Relaxed structures from a DFT study of the Ta-terminated rock-salt TaN(111) / fcc Al(111) junction

They can include metastable forms and reference structures, such as a clean host or a free molecule. Learned potentials proposed many of the starting structures, and made any amorphous part.

The stack (Al77N52Ta52), relaxed in r2SCAN under constraints:
181
Lattice="11.2539 0 0 -5.627 9.7462 0 0 0 34" pbc="T T F"
N 1.731 0.5 6.5
N 9.955 1.25 6.5
N 6.925 1.999 6.5
N 3.896 2.749 6.5
N 0.866 3.499 6.5
N -2.164 4.248 6.5
N 6.06 4.998 6.5
N 3.03 5.748 6.5
N 0 6.497 6.5
N -3.03 7.247 6.5
N 5.194 7.997 6.5
N 2.164 8.747 6.5
N -0.866 9.496 6.5
Ta 6.493 0.25 7.762
Ta 3.463 1 7.762
Ta 0.433 1.749 7.762
Ta 8.657 2.499 7.762
Ta 5.627 3.249 7.762
Ta 2.597 3.998 7.762
Ta -0.433 4.748 7.762
Ta 7.791 5.498 7.762
Ta 4.761 6.248 7.762
Ta 1.731 6.997 7.762
Ta -1.299 7.747 7.762
Ta -4.328 8.497 7.762
Ta 3.896 9.246 7.762
N 0 0 9.024
N 8.224 0.75 9.024
N 5.194 1.499 9.024
N 2.164 2.249 9.024
N -0.866 2.999 9.024
N 7.358 3.749 9.024
N 4.328 4.498 9.024
N 1.299 5.248 9.024
N -1.731 5.998 9.024
N 6.493 6.747 9.024
N 3.463 7.497 9.024
N 0.433 8.247 9.024
N -2.597 8.996 9.024
Ta 7.004 1.907 10.347
Ta 0.955 3.457 10.327
Ta 3.019 5.589 10.338
Ta 5.299 7.933 10.344
Ta -0.829 9.385 10.334
Ta 1.701 0.5 10.405
Ta 9.791 1.408 10.386
Ta 3.744 2.89 10.394
Ta -2.171 4.13 10.394
Ta 5.97 5.138 10.392
Ta -0.072 6.697 10.43
Ta -3.222 7.423 10.377
Ta 2.036 8.877 10.393
N 5.62 3.217 11.447
N -0.375 4.799 11.429
N 3.554 1.019 11.496
N 7.845 5.556 11.508
N 1.778 6.974 11.548
N 3.895 9.231 11.457
N 0.277 1.794 11.687
N 4.563 6.346 11.738
N -1.537 7.814 11.738
N 6.324 0.38 11.783
N 8.453 2.54 11.826
N 2.417 4.107 11.831
N -4.495 8.551 11.827
Ta 2.112 2.174 12.814
Ta -1.032 3.25 12.846
Ta 0.333 8.216 12.787
Ta 8.196 0.666 12.908
Ta 5.001 1.731 12.95
Ta 7.097 3.938 12.884
Ta 4.286 4.433 12.854
Ta -1.732 5.936 12.858
Ta 6.428 6.611 12.874
Ta 3.275 7.7 12.93
Ta -2.759 9.242 12.907
Ta 10.939 0.068 12.984
Ta 1.047 5.422 12.959
N 6.825 2.075 14.097
N 0.73 3.529 14.085
N 2.886 5.815 14.099
N -3.138 7.293 14.083
N 5.11 7.966 14.097
N -0.947 9.562 14.096
N 1.461 0.6 14.17
N 9.813 1.479 14.158
N 3.597 2.92 14.246
N -2.387 4.317 14.18
N -0.226 6.701 14.248
N 1.886 8.871 14.223
N 5.785 5.096 14.266
Ta 3.28 1.089 15.393
Ta 8.495 2.575 15.443
Ta 5.407 3.324 15.442
Ta -0.613 4.89 15.42
Ta 7.582 5.551 15.433
Ta 1.537 7.154 15.443
Ta -4.495 8.58 15.407
Ta 3.755 9.339 15.381
Ta 6.282 0.402 15.464
Ta 0.27 1.854 15.469
Ta 2.339 4.147 15.469
Ta 4.528 6.37 15.46
Ta -1.535 7.883 15.457
Al 0.008 0.025 17.604
Al 8.237 0.831 17.605
Al 4.919 1.593 17.632
Al 2.007 2.304 17.615
Al -0.975 3.162 17.618
Al 7.109 3.703 17.615
Al 4.006 4.513 17.618
Al 0.987 5.56 17.634
Al -2.005 6.116 17.608
Al 6.28 6.699 17.604
Al 3.305 7.69 17.58
Al 0.27 8.504 17.63
Al -2.747 9.091 17.627
Al 8.839 2.54 19.939
Al -0.968 4.964 19.931
Al 7.409 0.049 20.032
Al 4.623 0.082 19.969
Al 10.212 0.128 20.038
Al 1.805 0.166 19.99
Al 6.075 2.534 20.01
Al 0.44 2.557 19.999
Al 3.305 2.555 19.991
Al 7.483 5.031 19.964
Al -2.413 7.45 20.014
Al 1.889 4.946 20.065
Al 4.709 5.003 20.101
Al 0.406 7.357 20.052
Al 6.043 7.485 20.101
Al 3.232 7.399 20.165
Al 7.469 1.736 22.341
Al -0.995 1.754 22.341
Al -2.378 4.173 22.319
Al 0.419 4.164 22.336
Al -0.988 6.586 22.346
Al 1.839 1.746 22.354
Al 4.66 1.725 22.357
Al 3.265 4.158 22.378
Al 6.093 4.172 22.36
Al -3.781 6.613 22.352
Al 1.823 6.583 22.387
Al 4.666 6.617 22.402
Al -2.394 9.05 22.355
Al 0.413 9.028 22.367
Al -5.209 9.08 22.374
Al 3.224 9.06 22.377
Al 0.436 0.919 24.674
Al 3.249 0.919 24.674
Al 6.063 0.919 24.674
Al 8.876 0.919 24.674
Al -0.971 3.356 24.674
Al 1.842 3.356 24.674
Al 4.656 3.356 24.674
Al 7.469 3.356 24.674
Al -2.378 5.792 24.674
Al 0.436 5.792 24.674
Al 3.249 5.792 24.674
Al 6.063 5.792 24.674
Al -3.785 8.229 24.674
Al -0.971 8.229 24.674
Al 1.842 8.229 24.674
Al 4.656 8.229 24.674
Al 1.842 0.107 26.986
Al 4.656 0.107 26.986
Al 7.469 0.107 26.986
Al 10.283 0.107 26.986
Al 0.436 2.543 26.986
Al 3.249 2.543 26.986
Al 6.063 2.543 26.986
Al 8.876 2.543 26.986
Al -0.971 4.98 26.986
Al 1.842 4.98 26.986
Al 4.656 4.98 26.986
Al 7.469 4.98 26.986
Al -2.378 7.417 26.986
Al 0.436 7.417 26.986
Al 3.249 7.417 26.986
Al 6.063 7.417 26.986

The stack (Al77N52Ta52), relaxed in r2SCAN under constraints:
181
Lattice="11.2539 0 0 -5.627 9.7462 0 0 0 34" pbc="T T F"
N 1.731 0.5 6.5
N 9.955 1.25 6.5
N 6.925 1.999 6.5
N 3.896 2.749 6.5
N 0.866 3.499 6.5
N -2.164 4.248 6.5
N 6.06 4.998 6.5
N 3.03 5.748 6.5
N 0 6.497 6.5
N -3.03 7.247 6.5
N 5.194 7.997 6.5
N 2.164 8.747 6.5
N -0.866 9.496 6.5
Ta 6.493 0.25 7.762
Ta 3.463 1 7.762
Ta 0.433 1.749 7.762
Ta 8.657 2.499 7.762
Ta 5.627 3.249 7.762
Ta 2.597 3.998 7.762
Ta -0.433 4.748 7.762
Ta 7.791 5.498 7.762
Ta 4.761 6.248 7.762
Ta 1.731 6.997 7.762
Ta -1.299 7.747 7.762
Ta -4.328 8.497 7.762
Ta 3.896 9.246 7.762
N 0 0 9.024
N 8.224 0.75 9.024
N 5.194 1.499 9.024
N 2.164 2.249 9.024
N -0.866 2.999 9.024
N 7.358 3.749 9.024
N 4.328 4.498 9.024
N 1.299 5.248 9.024
N -1.731 5.998 9.024
N 6.493 6.747 9.024
N 3.463 7.497 9.024
N 0.433 8.247 9.024
N -2.597 8.996 9.024
Ta 7.029 1.936 10.343
Ta 0.909 3.388 10.338
Ta 3.106 5.656 10.347
Ta -2.936 7.208 10.327
Ta -0.874 9.342 10.337
Ta 1.659 0.698 10.431
Ta 9.76 1.425 10.38
Ta 3.765 2.882 10.392
Ta -2.195 4.245 10.409
Ta 5.891 5.159 10.389
Ta -0.15 6.641 10.393
Ta 5.188 7.879 10.397
Ta 2.067 8.89 10.39
N 1.725 6.968 11.449
N -4.27 8.547 11.426
N 3.513 0.982 11.546
N 5.625 3.235 11.458
N -0.342 4.767 11.485
N 3.937 9.299 11.517
N 6.298 0.351 11.744
N 0.191 1.813 11.734
N 7.64 5.545 11.681
N 8.48 2.554 11.829
N 2.434 4.127 11.79
N 4.55 6.296 11.831
N -1.473 7.862 11.828
Ta 2.057 2.213 12.788
Ta -1.778 5.932 12.812
Ta 6.33 6.997 12.846
Ta 8.161 0.62 12.886
Ta 5.006 1.711 12.932
Ta -1.031 3.246 12.895
Ta 4.303 4.419 12.918
Ta 1.097 5.475 12.943
Ta 3.191 7.685 12.901
Ta 0.392 8.183 12.858
Ta -2.847 9.175 12.95
Ta 5.625 9.682 12.853
Ta 7.038 3.834 12.981
N 9.851 1.304 14.081
N 6.842 2.006 14.104
N 0.768 3.543 14.09
N 2.911 5.817 14.099
N -3.149 7.286 14.083
N -1.013 9.568 14.102
N 1.518 0.674 14.25
N 3.618 2.854 14.226
N -2.417 4.357 14.166
N 5.928 5.242 14.169
N -0.297 6.666 14.247
N 4.972 8.07 14.177
N 1.856 8.871 14.276
Ta 8.503 2.595 15.408
Ta 5.468 3.372 15.396
Ta 2.379 4.139 15.447
Ta -0.592 4.836 15.41
Ta 4.578 6.326 15.434
Ta 1.494 7.096 15.444
Ta -4.506 8.604 15.427
Ta 3.674 9.3 15.414
Ta 6.242 0.423 15.47
Ta 3.265 1.146 15.465
Ta 0.209 1.847 15.456
Ta 7.651 5.604 15.473
Ta -1.542 7.905 15.48
Al 8.042 0.836 17.568
Al 4.991 1.836 17.633
Al 2.03 2.407 17.631
Al -0.929 3.027 17.624
Al 7.373 3.844 17.6
Al 4.142 4.66 17.617
Al 1.096 5.302 17.638
Al -1.777 6.089 17.621
Al 6.32 6.789 17.618
Al 3.135 7.522 17.612
Al 0.145 8.436 17.626
Al -2.881 9.194 17.638
Al 5.346 9.692 17.602
Al -4.546 8.288 19.934
Al 2.448 0.933 20.015
Al 3.858 3.32 19.971
Al 1.008 3.428 19.967
Al -3.196 5.835 19.974
Al 2.525 5.839 19.962
Al 5.302 5.803 20.008
Al -0.346 5.869 19.998
Al -1.735 8.244 19.971
Al 3.947 8.298 20.045
Al 5.284 0.885 20.099
Al -0.365 1.008 20.058
Al 6.645 3.344 20.081
Al -1.822 3.442 20.079
Al 1.138 8.268 20.068
Al 8.103 0.964 20.168
Al -0.342 4.216 22.341
Al 2.466 4.199 22.315
Al -1.759 6.635 22.348
Al 1.07 6.623 22.348
Al 3.879 6.63 22.339
Al 6.684 6.651 22.342
Al -3.158 9.069 22.338
Al 1.068 1.78 22.354
Al 3.858 1.767 22.354
Al 6.667 1.766 22.409
Al 9.513 1.787 22.4
Al 5.254 4.199 22.359
Al 8.074 4.22 22.379
Al -0.351 9.048 22.379
Al 2.485 9.06 22.399
Al 5.303 9.083 22.363
Al 1.054 0.144 24.675
Al 3.867 0.144 24.675
Al 6.681 0.144 24.675
Al 9.494 0.144 24.675
Al -0.353 2.581 24.675
Al 2.46 2.581 24.675
Al 5.274 2.581 24.675
Al 8.087 2.581 24.675
Al -1.76 5.018 24.675
Al 1.054 5.018 24.675
Al 3.867 5.018 24.675
Al 6.681 5.018 24.675
Al -3.167 7.454 24.675
Al -0.353 7.454 24.675
Al 2.46 7.454 24.675
Al 5.274 7.454 24.675
Al -0.353 0.957 26.988
Al 2.46 0.957 26.988
Al 5.274 0.957 26.988
Al 8.087 0.957 26.988
Al -1.76 3.393 26.988
Al 1.054 3.393 26.988
Al 3.867 3.393 26.988
Al 6.681 3.393 26.988
Al -3.167 5.83 26.988
Al -0.353 5.83 26.988
Al 2.46 5.83 26.988
Al 5.274 5.83 26.988
Al -4.573 8.266 26.988
Al -1.76 8.266 26.988
Al 1.054 8.266 26.988
Al 3.867 8.266 26.988

The stack (Al77N52Ta52), relaxed in r2SCAN under constraints:
181
Lattice="11.2539 0 0 -5.627 9.7462 0 0 0 34" pbc="T T F"
N 1.731 0.5 6.5
N 9.955 1.25 6.5
N 6.925 1.999 6.5
N 3.896 2.749 6.5
N 0.866 3.499 6.5
N -2.164 4.248 6.5
N 6.06 4.998 6.5
N 3.03 5.748 6.5
N 0 6.497 6.5
N -3.03 7.247 6.5
N 5.194 7.997 6.5
N 2.164 8.747 6.5
N -0.866 9.496 6.5
Ta 6.493 0.25 7.762
Ta 3.463 1 7.762
Ta 0.433 1.749 7.762
Ta 8.657 2.499 7.762
Ta 5.627 3.249 7.762
Ta 2.597 3.998 7.762
Ta -0.433 4.748 7.762
Ta 7.791 5.498 7.762
Ta 4.761 6.248 7.762
Ta 1.731 6.997 7.762
Ta -1.299 7.747 7.762
Ta -4.328 8.497 7.762
Ta 3.896 9.246 7.762
N 0 0 9.024
N 8.224 0.75 9.024
N 5.194 1.499 9.024
N 2.164 2.249 9.024
N -0.866 2.999 9.024
N 7.358 3.749 9.024
N 4.328 4.498 9.024
N 1.299 5.248 9.024
N -1.731 5.998 9.024
N 6.493 6.747 9.024
N 3.463 7.497 9.024
N 0.433 8.247 9.024
N -2.597 8.996 9.024
Ta 1.806 0.449 10.328
Ta 3.892 2.595 10.341
Ta 6.161 4.936 10.341
Ta 0.038 6.379 10.338
Ta 9.95 1.127 10.39
Ta 6.828 2.143 10.39
Ta 0.788 3.7 10.431
Ta -2.359 4.423 10.382
Ta 2.9 5.878 10.391
Ta -3.064 7.26 10.41
Ta 5.033 8.16 10.382
Ta 2.249 8.657 10.35
Ta -1.017 9.64 10.397
N 6.491 0.217 11.427
N 0.485 1.802 11.441
N 8.708 2.552 11.505
N 2.639 3.976 11.543
N 4.757 6.239 11.464
N -1.208 7.764 11.488
N 5.43 3.354 11.742
N -0.676 4.815 11.743
N -4.498 8.543 11.703
N 3.278 1.115 11.827
N 7.615 5.563 11.827
N 1.562 7.12 11.78
N 3.699 9.28 11.832
Ta 1.196 5.212 12.794
Ta -2.653 8.928 12.8
Ta 11.076 0.261 12.869
Ta 7.95 0.939 12.874
Ta 5.154 1.443 12.853
Ta -0.875 2.943 12.867
Ta 7.296 3.623 12.872
Ta 4.136 4.699 12.928
Ta -1.899 6.251 12.909
Ta 3.421 7.401 12.915
Ta 0.237 8.488 12.928
Ta 1.919 2.426 12.959
Ta 6.169 6.82 12.998
N 1.602 0.531 14.083
N 3.776 2.79 14.095
N -2.271 4.33 14.084
N 5.969 4.964 14.1
N -0.083 6.585 14.089
N 2.031 8.812 14.098
N 9.699 1.334 14.185
N 2.74 5.84 14.232
N -3.292 7.377 14.17
N 5.009 8.225 14.169
N -1.123 9.63 14.235
N 6.681 2.094 14.266
N 0.64 3.7 14.255
Ta 3.227 1.095 15.446
Ta 0.243 1.881 15.402
Ta 8.459 2.61 15.441
Ta 2.432 4.094 15.447
Ta 7.61 5.614 15.402
Ta 4.594 6.323 15.389
Ta -1.473 7.828 15.429
Ta 3.697 9.345 15.44
Ta 6.282 0.345 15.47
Ta 5.413 3.364 15.462
Ta -0.649 4.9 15.457
Ta 1.532 7.127 15.474
Ta -4.529 8.594 15.455
Al 10.941 0.148 17.603
Al 7.956 1.002 17.63
Al 4.902 1.514 17.63
Al 1.913 2.245 17.591
Al -1.047 3.238 17.59
Al 7.225 3.968 17.623
Al 4.253 4.559 17.631
Al 1.33 5.327 17.629
Al -1.932 6.159 17.623
Al 6.284 6.815 17.617
Al 3.375 7.567 17.608
Al 0.262 8.323 17.636
Al -2.87 8.988 17.62
Al 6.125 0.248 19.935
Al 6.081 5.121 19.947
Al 8.963 0.222 20.008
Al 3.353 0.281 20.038
Al 7.501 2.632 20.023
Al 4.677 2.722 20.038
Al -2.348 5.038 20.024
Al 3.232 5.185 20.028
Al -3.679 7.548 19.982
Al -0.924 7.541 19.998
Al 1.861 7.578 19.983
Al 4.741 7.591 19.983
Al 0.565 0.266 20.086
Al -0.915 2.638 20.134
Al 0.438 5.112 20.108
Al 1.888 2.719 20.155
Al 7.516 1.047 22.348
Al 6.113 3.505 22.346
Al 4.71 5.939 22.325
Al 7.509 5.925 22.324
Al -2.326 8.367 22.347
Al 0.477 8.378 22.345
Al 10.331 1.035 22.396
Al 1.912 1.056 22.399
Al 4.726 1.066 22.36
Al 0.472 3.503 22.419
Al 3.313 3.522 22.389
Al 8.901 3.49 22.374
Al -0.95 5.943 22.382
Al 1.886 5.949 22.373
Al 3.298 8.358 22.351
Al 6.122 8.352 22.353
Al 0.476 1.876 24.68
Al 3.29 1.876 24.68
Al 6.103 1.876 24.68
Al 8.917 1.876 24.68
Al -0.93 4.313 24.68
Al 1.883 4.313 24.68
Al 4.697 4.313 24.68
Al 7.51 4.313 24.68
Al -2.337 6.749 24.68
Al 0.476 6.749 24.68
Al 3.29 6.749 24.68
Al 6.103 6.749 24.68
Al -3.744 9.186 24.68
Al -0.93 9.186 24.68
Al 1.883 9.186 24.68
Al 4.697 9.186 24.68
Al 0.476 0.252 26.992
Al 3.29 0.252 26.992
Al 6.103 0.252 26.992
Al 8.917 0.252 26.992
Al -0.93 2.688 26.992
Al 1.883 2.688 26.992
Al 4.697 2.688 26.992
Al 7.51 2.688 26.992
Al -2.337 5.125 26.992
Al 0.476 5.125 26.992
Al 3.29 5.125 26.992
Al 6.103 5.125 26.992
Al -3.744 7.561 26.992
Al -0.93 7.561 26.992
Al 1.883 7.561 26.992
Al 4.697 7.561 26.992

The stack (Al78N52Ta52), relaxed in r2SCAN under constraints:
182
Lattice="11.2539 0 0 -5.627 9.7462 0 0 0 34" pbc="T T F"
N 1.731 0.5 6.5
N 9.955 1.25 6.5
N 6.925 1.999 6.5
N 3.896 2.749 6.5
N 0.866 3.499 6.5
N -2.164 4.248 6.5
N 6.06 4.998 6.5
N 3.03 5.748 6.5
N 0 6.497 6.5
N -3.03 7.247 6.5
N 5.194 7.997 6.5
N 2.164 8.747 6.5
N -0.866 9.496 6.5
Ta 6.493 0.25 7.762
Ta 3.463 1 7.762
Ta 0.433 1.749 7.762
Ta 8.657 2.499 7.762
Ta 5.627 3.249 7.762
Ta 2.597 3.998 7.762
Ta -0.433 4.748 7.762
Ta 7.791 5.498 7.762
Ta 4.761 6.248 7.762
Ta 1.731 6.997 7.762
Ta -1.299 7.747 7.762
Ta -4.328 8.497 7.762
Ta 3.896 9.246 7.762
N 0 0 9.024
N 8.224 0.75 9.024
N 5.194 1.499 9.024
N 2.164 2.249 9.024
N -0.866 2.999 9.024
N 7.358 3.749 9.024
N 4.328 4.498 9.024
N 1.299 5.248 9.024
N -1.731 5.998 9.024
N 6.493 6.747 9.024
N 3.463 7.497 9.024
N 0.433 8.247 9.024
N -2.597 8.996 9.024
Ta 1.6 0.623 10.337
Ta 6.803 2.011 10.348
Ta 0.808 3.36 10.336
Ta 2.088 8.613 10.334
Ta 10.136 1.297 10.383
Ta 4.019 2.691 10.42
Ta -2.221 4.308 10.375
Ta 6.267 5.053 10.371
Ta 2.933 5.874 10.355
Ta 0.19 6.544 10.381
Ta -3.132 7.114 10.358
Ta 5.269 7.978 10.385
Ta -0.762 9.559 10.391
N 2.593 3.996 11.431
N -1.338 7.732 11.392
N 8.627 2.444 11.485
N 3.836 9.288 11.473
N 3.361 0.944 11.615
N -0.363 4.771 11.647
N 4.747 6.13 11.579
N 6.688 0.257 11.708
N 5.768 3.392 11.72
N -4.185 8.582 11.657
N 0.548 1.793 11.843
N 7.876 5.533 11.853
N 1.849 7.052 11.852
Ta 5.213 1.522 12.708
Ta 6.403 6.839 12.847
Ta 8.443 0.807 12.943
Ta -0.953 2.985 12.875
Ta 4.243 4.416 12.873
Ta 1.486 5.181 12.909
Ta -1.539 6.182 12.905
Ta 3.714 7.619 12.9
Ta 0.344 8.266 12.86
Ta -2.365 8.94 12.901
Ta 5.587 9.716 12.859
Ta 2.355 2.373 12.958
Ta 7.589 3.705 12.975
N 1.852 0.519 14.12
N 6.914 1.966 14.089
N 0.896 3.454 14.125
N 6.137 5.006 14.083
N 3.192 5.868 14.113
N 0.194 6.457 14.144
N -3.025 7.298 14.125
N 2.187 8.762 14.052
N 4.094 2.651 14.222
N -1.952 4.393 14.16
N -0.785 9.631 14.183
N 10.247 1.32 14.261
N 5.455 8.139 14.278
Ta 8.733 2.511 15.333
Ta 2.763 4.067 15.346
Ta 6.581 0.279 15.405
Ta 5.75 3.317 15.444
Ta -0.257 4.725 15.444
Ta 7.957 5.532 15.388
Ta 4.916 6.354 15.376
Ta 1.847 7.032 15.396
Ta -1.136 7.748 15.366
Ta 3.962 9.283 15.358
Ta 3.586 1.028 15.565
Ta 0.629 1.777 15.554
Ta -4.118 8.571 15.573
Al 8.126 0.922 17.567
Al 5.448 1.451 17.642
Al -0.845 3.059 17.595
Al 7.482 3.802 17.603
Al 4.698 4.805 17.597
Al 1.543 5.291 17.582
Al -1.562 5.715 17.608
Al 6.595 6.735 17.61
Al 3.539 7.569 17.563
Al 0.556 8.208 17.576
Al 10.684 0.226 17.696
Al 3.021 2.807 17.71
Al -2.292 8.255 17.725
Al 1.904 0.565 17.84
Al 3.266 4.616 19.944
Al 1.869 7.038 19.907
Al 3.274 9.451 19.949
Al 7.456 2.165 19.951
Al -2.339 4.541 19.972
Al 0.44 4.573 19.971
Al 6.127 4.637 19.978
Al -0.925 7.032 19.95
Al 4.715 7.029 19.973
Al 0.455 9.494 19.987
Al -0.965 2.107 20.068
Al 1.853 2.179 20.081
Al 4.669 2.211 20.076
Al -3.696 7.031 20.077
Al -5.145 9.44 20.092
Al -2.321 9.492 20.096
Al 8.891 1.322 22.347
Al 6.093 1.355 22.34
Al -0.94 3.773 22.343
Al 1.866 3.809 22.346
Al 7.502 3.778 22.347
Al -2.308 6.215 22.349
Al 0.48 6.222 22.309
Al 3.277 6.233 22.314
Al 6.1 6.221 22.339
Al 1.873 8.649 22.316
Al 4.679 8.641 22.343
Al -0.913 8.658 22.348
Al 0.464 1.334 22.377
Al 3.272 1.369 22.375
Al 4.675 3.817 22.351
Al -3.729 8.66 22.378
Al 1.881 0.533 24.661
Al 4.695 0.533 24.661
Al 7.508 0.533 24.661
Al 10.321 0.533 24.661
Al 0.474 2.97 24.661
Al 3.288 2.97 24.661
Al 6.101 2.97 24.661
Al 8.915 2.97 24.661
Al -0.932 5.406 24.661
Al 1.881 5.406 24.661
Al 4.695 5.406 24.661
Al 7.508 5.406 24.661
Al -2.339 7.843 24.661
Al 0.474 7.843 24.661
Al 3.288 7.843 24.661
Al 6.101 7.843 24.661
Al -0.932 2.158 26.974
Al 1.881 2.158 26.974
Al 4.695 2.158 26.974
Al 7.508 2.158 26.974
Al -2.339 4.594 26.974
Al 0.474 4.594 26.974
Al 3.288 4.594 26.974
Al 6.101 4.594 26.974
Al -3.746 7.031 26.974
Al -0.932 7.031 26.974
Al 1.881 7.031 26.974
Al 4.694 7.031 26.974
Al -5.153 9.467 26.974
Al -2.339 9.467 26.974
Al 0.474 9.467 26.974
Al 3.288 9.467 26.974

The stack (Al79N52Ta52), relaxed in r2SCAN under constraints:
183
Lattice="11.2539 0 0 -5.627 9.7462 0 0 0 34" pbc="T T F"
N 1.731 0.5 6.5
N 9.955 1.25 6.5
N 6.925 1.999 6.5
N 3.896 2.749 6.5
N 0.866 3.499 6.5
N -2.164 4.248 6.5
N 6.06 4.998 6.5
N 3.03 5.748 6.5
N 0 6.497 6.5
N -3.03 7.247 6.5
N 5.194 7.997 6.5
N 2.164 8.747 6.5
N -0.866 9.496 6.5
Ta 6.493 0.25 7.762
Ta 3.463 1 7.762
Ta 0.433 1.749 7.762
Ta 8.657 2.499 7.762
Ta 5.627 3.249 7.762
Ta 2.597 3.998 7.762
Ta -0.433 4.748 7.762
Ta 7.791 5.498 7.762
Ta 4.761 6.248 7.762
Ta 1.731 6.997 7.762
Ta -1.299 7.747 7.762
Ta -4.328 8.497 7.762
Ta 3.896 9.246 7.762
N 0 0 9.024
N 8.224 0.75 9.024
N 5.194 1.499 9.024
N 2.164 2.249 9.024
N -0.866 2.999 9.024
N 7.358 3.749 9.024
N 4.328 4.498 9.024
N 1.299 5.248 9.024
N -1.731 5.998 9.024
N 6.493 6.747 9.024
N 3.463 7.497 9.024
N 0.433 8.247 9.024
N -2.597 8.996 9.024
Ta 0.815 3.338 10.334
Ta -0.682 9.532 10.346
Ta 1.638 0.642 10.366
Ta 10.125 1.295 10.377
Ta 6.842 1.835 10.352
Ta 3.902 2.74 10.387
Ta -2.096 4.342 10.389
Ta 5.927 5.131 10.36
Ta 3.222 5.774 10.368
Ta -0.106 6.502 10.382
Ta -2.957 7.162 10.384
Ta 5.15 7.832 10.357
Ta 2.039 8.855 10.365
N 8.621 2.506 11.356
N 1.758 6.961 11.46
N -4.346 8.514 11.45
N 3.457 0.855 11.589
N 5.773 3.285 11.567
N 2.522 4.091 11.602
N 3.897 9.238 11.614
N -0.279 4.683 11.673
N 7.646 5.485 11.667
N -1.271 7.896 11.69
N 0.45 1.796 11.843
N 6.483 0.299 11.862
N 4.763 6.28 11.872
Ta -1.726 5.998 12.679
Ta 2.315 2.296 12.82
Ta 4.37 4.354 12.849
Ta 8.348 0.934 12.861
Ta 5.06 1.634 12.899
Ta -1.029 3.001 12.888
Ta 7.551 3.676 12.855
Ta 0.547 8.184 12.925
Ta -2.753 8.928 12.919
Ta -5.541 9.676 12.897
Ta 1.331 5.408 12.951
Ta 6.55 6.905 12.982
Ta 3.285 7.536 12.953
N -0.877 9.499 14.04
N 6.916 2.059 14.111
N 0.834 3.52 14.098
N 6.128 5.005 14.089
N -0.102 6.442 14.146
N 1.708 0.615 14.158
N 10.032 1.267 14.178
N -2.096 4.345 14.177
N 3.078 5.666 14.151
N -2.886 7.084 14.169
N 5.061 8.084 14.163
N 2.26 8.977 14.162
N 3.703 2.881 14.276
Ta 5.501 3.246 15.338
Ta 4.747 6.313 15.341
Ta 1.734 7.13 15.32
Ta -4.226 8.423 15.317
Ta 6.48 0.317 15.357
Ta 3.452 1.004 15.37
Ta -1.24 7.793 15.383
Ta 0.456 1.787 15.497
Ta 8.644 2.529 15.471
Ta -0.45 4.812 15.522
Ta 7.794 5.423 15.504
Ta 2.427 4.093 15.583
Ta 3.961 9.374 15.561
Al 4.978 1.57 17.571
Al 4.166 4.683 17.612
Al 6.51 6.604 17.593
Al 3.643 7.588 17.604
Al 0.552 8.477 17.567
Al -2.501 8.87 17.566
Al 7.659 1.074 17.676
Al 2.243 1.731 17.684
Al 6.655 3.851 17.669
Al 1.642 5.874 17.68
Al -1.268 6.394 17.699
Al 5.939 9.185 17.654
Al 10.162 1.525 17.766
Al 0.538 3.611 17.783
Al -2.089 3.981 17.756
Al -3.719 7.916 19.938
Al 0.512 0.632 20.04
Al 3.333 0.606 19.983
Al 6.113 0.616 19.981
Al 7.549 3.039 20.041
Al 4.706 3.069 19.954
Al -2.325 5.509 20.048
Al 3.3 5.543 20.024
Al 6.093 5.463 20.006
Al -0.894 7.949 19.985
Al 1.924 7.934 19.956
Al 4.769 7.927 20.03
Al 8.927 0.603 20.056
Al -0.901 3.048 20.087
Al 1.936 3.05 20.068
Al 0.485 5.49 20.05
Al 3.331 2.237 22.343
Al 6.123 2.231 22.345
Al -2.309 7.129 22.335
Al 0.499 7.137 22.344
Al -3.699 9.55 22.344
Al 1.901 9.549 22.343
Al -0.9 9.557 22.349
Al 8.947 2.232 22.378
Al 0.513 2.251 22.376
Al -0.923 4.686 22.377
Al 1.895 4.694 22.369
Al 4.715 4.67 22.352
Al 7.53 4.662 22.36
Al 3.313 7.129 22.36
Al 6.149 7.11 22.354
Al 4.746 9.561 22.368
Al 1.914 1.43 24.674
Al 4.728 1.43 24.674
Al 7.541 1.43 24.674
Al 10.354 1.43 24.674
Al 0.507 3.867 24.674
Al 3.321 3.867 24.674
Al 6.134 3.867 24.674
Al 8.948 3.867 24.674
Al -0.899 6.303 24.674
Al 1.914 6.303 24.674
Al 4.728 6.303 24.674
Al 7.541 6.303 24.674
Al -2.306 8.74 24.674
Al 0.507 8.74 24.674
Al 3.321 8.74 24.674
Al 6.134 8.74 24.674
Al 0.507 0.618 26.987
Al 3.321 0.618 26.987
Al 6.134 0.618 26.987
Al 8.948 0.618 26.987
Al -0.899 3.055 26.987
Al 1.914 3.055 26.987
Al 4.728 3.055 26.987
Al 7.541 3.055 26.987
Al -2.306 5.491 26.987
Al 0.507 5.491 26.987
Al 3.321 5.491 26.987
Al 6.134 5.491 26.987
Al -3.713 7.928 26.987
Al -0.899 7.928 26.987
Al 1.914 7.928 26.987
Al 4.728 7.928 26.987
